Relaxed structures: I41/a SrZnF4(112) on R-3m YOF(01-12)

1 cell of SrZnF4(112) on 2 of YOF(01-12), with [11-1] along [01-1-1]; the film is strained by −1.3% and −4.1% in the plane and +3.1% along its normal. The learned potential PET-MAD placed the film on the substrate, for up to three pairs of terminations. DFT then relaxed up to 6 Å on each side of the interface, with the rest of the substrate held and the rest of the film rigid, and the same atoms of each slab alone.

The strained slab of I41/a SrZnF4(112) alone (48 F, 12 Sr and 12 Zn atoms), relaxed in r2SCAN+rVV10:
72
Lattice="0 6.6469 0 -7.5721 0 0 0 0 33.6" pbc="T T F"
F -4.907 0.597 7.214
F -0.418 4.837 7.888
F -1.593 0.869 8.01
F -3.458 4.573 8.116
F -6.058 3.034 8.448
Sr -3.757 2.148 8.478
Sr -5.73 5.49 8.468
Zn -0.144 2.161 8.729
Zn -1.945 5.65 8.67
F -1.652 2.947 9.541
F -6.911 0.634 9.559
F -3.788 0.071 9.795
F -1.505 5.528 10.566
F -4.117 2.759 10.917
F -5.811 5.173 10.99
F -7.203 2.604 11.511
Zn -3.77 0.14 11.713
Sr -7.469 0.183 11.873
Zn -5.561 3.521 11.944
Sr -1.891 3.491 11.878
F -2.161 1.098 12.159
F -5.261 0.833 12.713
F -3.525 5.116 12.668
F -0.195 4.804 13.176
F -5.31 3.438 13.838
F -0.235 0.798 14.273
F -2.045 3.134 14.33
F -3.374 0.504 14.862
Zn -7.535 4.743 15.076
Sr -3.682 4.78 15.147
Sr -5.61 1.426 15.164
Zn -1.756 1.462 15.234
F -5.917 5.702 15.454
F -7.241 3.072 15.982
F -1.484 5.402 16.041
F -3.981 2.768 16.473
F -1.524 1.403 17.134
F -5.831 1.098 17.627
F -4.021 5.409 17.569
F -7.16 5.115 18.158
Sr -7.468 2.744 18.444
Zn -3.749 2.707 18.372
Sr -1.824 6.037 18.46
Zn -5.542 6.074 18.53
F -2.131 3.666 18.751
F -3.455 1.036 19.279
F -5.27 3.366 19.338
F -0.195 0.732 19.77
F -5.31 6.014 20.431
F -0.235 3.374 20.866
F -2.045 5.709 20.923
F -3.337 3.087 21.467
Zn -7.525 0.661 21.663
Sr -3.629 0.695 21.739
Sr -5.605 3.998 21.734
Zn -1.718 4.058 21.891
F -5.886 1.578 22.087
F -7.304 5.637 22.592
F -1.394 1.419 22.693
F -4.024 5.309 23.069
F -1.72 4.111 23.809
F -6.18 3.557 24.038
F -3.882 1.233 24.08
Zn -5.381 2.04 24.897
Zn -3.587 5.198 24.964
Sr -1.772 2.041 25.126
Sr -7.365 5.337 25.139
F -7.035 1.148 25.15
F -2.063 6.264 25.508
F -3.929 3.319 25.608
F -5.12 5.977 25.771
F -0.606 3.578 26.399
